Relaxed point defects in ZnSe3Cs4 (P213)

Each is one defect in a periodic cell, named by the atoms that it adds and removes. Nearby atoms may have rearranged, and its site needn't be the most stable one. Unless it was free, the lattice is the bulk crystal's, which may come from another functional.

One Zn vacancy (Cs32Se24Zn7), relaxed in r2SCAN+rVV10:
63
Lattice="10.7601 10.7601 0 10.7601 0 10.7601 -21.5203 -21.5203 -21.5203" pbc="T T T"
Se -14.727 -15.625 -18.7
Zn -13.087 -13.934 -18.434
Cs -9.882 -11.671 -17.14
Cs -11.076 -15.654 -16.451
Cs -6.019 -10.962 -16.088
Cs -4.466 -4.521 -15.165
Se -4.787 -8.03 -14.612
Zn -7.614 -13.042 -13.857
Se -9.257 -11.363 -13.544
Se -12.107 -16.782 -13.271
Zn -3.012 -7.727 -13.014
Cs -1.971 -2.434 -12.727
Se -5.882 -13.349 -12.246
Cs -9.163 -15.234 -11.858
Cs -6.385 -9.768 -11.771
Se -2.794 -9.241 -11.193
Cs -5.012 -5.855 -11.223
Cs 0.385 0.309 -10.302
Se -7.825 -18.277 -10.029
Cs 0.549 -10.158 -10.047
Cs -0.897 -6.493 -9.616
Cs -4.14 -11.909 -9.45
Se -0.304 -2.981 -9.245
Cs -7.331 -13.943 -8.458
Se -6.974 -10.251 -8.178
Se -3.843 -4.812 -8.09
Zn -2.255 -3.055 -7.865
Cs -3.179 -8.617 -7.338
Cs -6.506 -6.584 -6.671
Cs 3.558 -6.793 -6.588
Se 0.245 -8.193 -6.533
Cs 0.915 -1.001 -6.353
Se -2.551 -12.464 -5.811
Cs -0.531 -4.954 -5.704
Cs 5.048 -0.454 -5.056
Se 2.773 -3.794 -4.866
Cs -1.414 -9.809 -3.986
Se 6.008 2.901 -3.986
Cs 1.701 -7.561 -3.167
Zn 3.063 -2.251 -3.084
Se 1.472 -0.502 -2.75
Se -1.604 -5.659 -2.43
Zn 7.738 3.208 -2.357
Se 4.849 -2.605 -1.522
Cs 4.589 0.921 -1.432
Cs 1.227 -4.1 -1.229
Se 8.022 1.611 -0.585
Cs 5.865 4.962 -0.373
Se 2.536 -6.881 0.566
Cs 9.772 4.422 1.042
Cs 6.515 -1.016 1.172
Se 10.229 7.971 1.555
Se 3.92 1.38 1.922
Cs 3.246 -3.448 2.018
Zn 13.003 2.312 2.341
Cs 7.445 2.362 3.309
Se 11.252 2.597 3.924
Se 8.03 -1.348 4.516
Se 13.703 7.033 5.767
Cs 6.434 -4.232 6.305
Cs 9.419 1.125 6.566
Cs 12.823 3.06 7.254
Cs 19.432 8.757 8.861
